Relaxed structures: Fm-3m RbI(110) on Cc Cu2SnS3(010)

2 cells of RbI(110) on 2 of Cu2SnS3(010), with [001] along [101]; the film is strained by +4.7% and +4.3% in the plane and −3.5% along its normal. The learned potential PET-MAD placed the film on the substrate, for up to three pairs of terminations. DFT then relaxed up to 6 Å on each side of the interface, with the rest of the substrate held and the rest of the film rigid, and the same atoms of each slab alone.

The interface (32 Cu, 14 I, 14 Rb, 48 S and 16 Sn atoms), relaxed in r2SCAN+rVV10:
124
Lattice="-4.3878 6.2501 0 -8.8374 -6.2501 0 0 0 51.2" pbc="T T F"
S -10.974 -0.594 6.645
S -4.362 -0.594 6.645
S -8.677 -3.862 6.702
S -6.452 2.388 6.702
Sn -10.728 -2.849 7.322
Sn -4.116 -2.849 7.322
Cu -8.486 -5.966 7.377
Cu -6.261 0.284 7.377
Cu -7.728 -3.109 8.648
S -7.777 -0.799 8.616
S -1.165 -0.799 8.616
Cu -9.973 -0.039 8.641
Cu -3.36 -0.039 8.641
Cu -5.503 3.141 8.648
S -9.98 2.287 8.845
S -3.368 2.287 8.845
Sn -13.149 -0.056 10.526
Sn -6.536 -0.056 10.526
S -8.857 -3.797 10.569
Cu -11.063 -3.06 10.624
Cu -4.45 -3.06 10.624
S -10.859 -0.774 10.633
S -4.247 -0.774 10.633
S -6.633 2.453 10.569
Cu -9.942 0.071 12.53
Cu -3.33 0.071 12.53
S -7.745 -0.661 12.629
S -1.133 -0.66 12.629
S -9.742 2.352 12.568
S -3.13 2.352 12.568
Sn -7.642 -3.162 12.664
Sn -5.417 3.088 12.664
S -11.055 -0.787 14.332
S -4.442 -0.787 14.332
Cu -10.978 -3.067 14.446
Cu -4.365 -3.067 14.446
Cu -8.784 -6.192 14.476
Cu -6.559 0.058 14.476
S -8.861 -3.912 14.59
S -6.636 2.338 14.59
S -5.551 -3.786 16.293
Sn -9.836 -0.037 16.258
Sn -3.223 -0.037 16.258
S -3.326 2.465 16.293
Cu -7.748 -3.054 16.392
S -7.548 -0.773 16.354
Cu -5.523 3.196 16.392
S -5.324 5.477 16.354
Cu -8.861 -6.179 18.262
S -8.661 -3.898 18.3
Cu -6.636 0.071 18.262
S -6.436 2.352 18.3
Sn -10.948 -3.162 18.397
S -11.052 -0.66 18.362
S -4.439 -0.661 18.362
Sn -8.724 3.088 18.397
S -7.748 -0.787 20.064
S -1.136 -0.787 20.064
Cu -7.671 -3.067 20.179
Cu -9.865 0.058 20.208
Cu -3.253 0.058 20.208
Cu -5.447 3.183 20.179
S -5.554 -3.912 20.323
S -3.33 2.338 20.323
S -8.858 -3.785 22.026
Sn -13.142 -0.037 21.991
Sn -6.53 -0.037 21.991
S -6.633 2.465 22.026
Cu -11.054 -3.054 22.125
Cu -4.442 -3.054 22.125
S -10.855 -0.773 22.087
S -4.242 -0.773 22.087
Cu -9.93 0.069 24.002
Cu -3.322 0.079 24
S -9.733 2.342 24.031
S -3.106 2.349 24.04
Sn -7.632 -3.165 24.115
S -7.748 -0.663 24.099
S -1.143 -0.671 24.09
Sn -5.397 3.073 24.114
S -11.062 -0.824 25.782
S -4.48 -0.784 25.779
S -8.885 -3.914 26.043
Cu -4.444 -3.061 25.972
Cu -13.172 0.03 25.968
Cu -6.617 0.018 26.041
S -6.674 2.341 26.034
Cu -2.241 3.14 26.033
Cu -7.27 -2.828 27.191
Cu -5.092 3.473 27.179
Sn -3.163 0.057 27.592
Sn -9.858 0.178 27.593
S -7.651 -0.76 27.942
S -5.304 5.554 27.904
S -5.39 -3.711 27.951
S -3.281 2.444 27.967
Rb -9.346 -3.409 29.745
Rb -6.371 1.744 29.722
I -4.106 -1.111 30.08
I -11.28 -0.33 30.079
Rb -5.541 -3.87 32.144
I -7.711 -0.788 32.226
Rb -1.117 -0.755 32.155
I -3.351 2.416 32.231
I -7.758 -5.428 34.598
Rb -9.952 -2.303 34.598
I -3.339 -2.303 34.598
Rb -5.533 0.822 34.598
Rb -5.548 -3.865 37.093
I -7.742 -0.74 37.093
Rb -1.13 -0.74 37.093
I -3.324 2.385 37.093
I -7.758 -5.428 39.588
Rb -9.952 -2.303 39.588
I -3.339 -2.303 39.588
Rb -5.533 0.822 39.588
Rb -5.544 -3.867 42.14
I -7.741 -0.736 42.143
Rb -1.125 -0.741 42.14
I -3.322 2.389 42.143
I -7.752 -5.425 44.526
Rb -9.944 -2.305 44.453
I -3.333 -2.3 44.526
Rb -5.525 0.82 44.453

The strained slab of Fm-3m RbI(110) alone (14 I and 14 Rb atoms), relaxed in r2SCAN+rVV10:
28
Lattice="-4.3878 6.2501 0 -8.8374 -6.2501 0 0 0 28" pbc="T T F"
I -7.766 -5.422 6.569
Rb -9.953 -2.301 6.64
I -3.348 -2.297 6.569
Rb -5.534 0.825 6.64
Rb -5.557 -3.864 8.951
I -7.752 -0.732 8.951
Rb -1.139 -0.739 8.951
I -3.334 2.393 8.951
I -7.769 -5.425 11.504
Rb -9.963 -2.3 11.504
I -3.35 -2.3 11.504
Rb -5.544 0.825 11.504
Rb -5.56 -3.862 13.999
I -7.754 -0.737 13.999
Rb -1.141 -0.737 13.999
I -3.335 2.388 13.999
I -7.769 -5.425 16.494
Rb -9.963 -2.3 16.494
I -3.35 -2.3 16.494
Rb -5.544 0.825 16.494
Rb -5.555 -3.863 19.046
I -7.752 -0.733 19.049
Rb -1.137 -0.738 19.046
I -3.333 2.392 19.049
I -7.763 -5.421 21.431
Rb -9.955 -2.302 21.36
I -3.345 -2.296 21.431
Rb -5.536 0.823 21.36

The interface (32 Cu, 14 I, 14 Rb, 48 S and 16 Sn atoms), relaxed in r2SCAN+rVV10:
124
Lattice="-4.3878 6.2501 0 -8.8374 -6.2501 0 0 0 53.76" pbc="T T F"
S -7.597 -0.4 6.842
S -0.985 -0.4 6.842
Cu -9.453 -0.398 7.828
Cu -2.84 -0.398 7.828
Sn -8.854 -6.187 8.922
Sn -6.629 0.063 8.922
S -8.769 -3.705 9.075
S -6.544 2.545 9.075
S -10.976 -0.795 9.241
S -4.363 -0.795 9.241
Cu -10.746 -2.948 9.73
Cu -8.521 3.302 9.73
S -7.689 -0.648 11.138
S -1.076 -0.648 11.138
Cu -9.883 -0.013 11.095
Cu -3.27 -0.013 11.095
Sn -7.655 -3.153 11.201
S -9.787 2.267 11.183
S -3.174 2.267 11.183
Sn -5.431 3.097 11.201
S -11.055 -0.787 12.883
S -4.442 -0.787 12.883
Cu -8.784 -6.192 13.027
Cu -10.978 -3.067 12.998
Cu -4.365 -3.067 12.998
Cu -6.559 0.058 13.027
S -8.861 -3.912 13.141
S -6.636 2.338 13.141
S -5.551 -3.786 14.844
Sn -9.836 -0.037 14.809
Sn -3.223 -0.037 14.809
S -3.326 2.465 14.844
Cu -7.748 -3.054 14.943
S -7.548 -0.773 14.905
Cu -5.523 3.196 14.943
S -5.324 5.477 14.905
Cu -8.861 -6.179 16.814
Cu -6.636 0.071 16.814
S -8.661 -3.898 16.852
Sn -10.948 -3.162 16.948
S -11.052 -0.66 16.913
S -4.439 -0.661 16.913
S -6.436 2.352 16.852
Sn -8.724 3.088 16.948
S -7.748 -0.787 18.616
S -1.136 -0.787 18.616
Cu -7.671 -3.067 18.73
Cu -5.447 3.183 18.73
Cu -9.865 0.058 18.76
Cu -3.253 0.058 18.76
S -5.554 -3.912 18.874
S -3.33 2.338 18.874
Sn -13.142 -0.037 20.542
Sn -6.53 -0.037 20.542
S -8.858 -3.785 20.577
S -10.855 -0.773 20.638
S -4.242 -0.773 20.638
S -6.633 2.465 20.577
Cu -11.054 -3.054 20.676
Cu -4.442 -3.054 20.676
Cu -9.942 0.071 22.547
Cu -3.33 0.071 22.547
S -7.745 -0.661 22.646
S -1.133 -0.66 22.646
S -9.742 2.352 22.584
S -3.13 2.352 22.584
Sn -7.642 -3.162 22.681
Sn -5.417 3.088 22.681
S -11.055 -0.787 24.349
S -4.442 -0.787 24.349
Cu -8.784 -6.192 24.492
Cu -10.978 -3.067 24.463
Cu -4.365 -3.067 24.463
Cu -6.559 0.058 24.492
S -8.87 -3.915 24.613
S -6.651 2.334 24.596
S -5.555 -3.791 26.3
S -7.577 -0.879 26.327
Sn -9.831 -0.034 26.268
Sn -3.229 -0.02 26.27
S -3.348 2.471 26.275
Cu -5.521 3.17 26.402
S -5.333 5.454 26.37
Cu -7.767 -3.186 26.493
Cu -6.372 0.308 27.721
Cu -8.594 -5.868 27.817
S -4.416 -0.602 28.349
S -6.529 2.424 28.304
S -11.02 -0.645 28.36
Sn -2.204 3.041 28.439
S -8.671 -3.78 28.51
Sn -4.465 -3.101 28.462
Cu -11.457 1.088 29.817
Cu -5.405 2.756 30.147
S -5.725 -3.48 30.384
S -3.281 2.46 30.437
Rb -4.596 -0.35 31.928
Rb -9.301 -3.043 32.034
I -11.922 -0.029 32.11
I -6.738 2.897 32.31
Rb -9.359 1.51 34.346
I -7.063 -1.563 34.437
I -2.593 1.438 34.508
Rb -4.778 4.548 34.683
Rb -9.271 -3.188 36.982
I -11.465 -0.063 36.982
Rb -4.853 -0.063 36.982
I -7.046 3.062 36.982
I -7.062 -1.626 39.477
Rb -9.256 1.499 39.477
I -2.643 1.499 39.477
Rb -4.837 4.624 39.477
Rb -9.271 -3.188 41.972
I -11.465 -0.063 41.972
Rb -4.853 -0.063 41.972
I -7.046 3.062 41.972
I -7.06 -1.621 44.527
Rb -9.251 1.498 44.524
I -2.641 1.504 44.527
Rb -4.832 4.623 44.524
Rb -9.263 -3.191 46.837
Rb -4.845 -0.065 46.837
I -11.459 -0.06 46.909
I -7.041 3.065 46.909
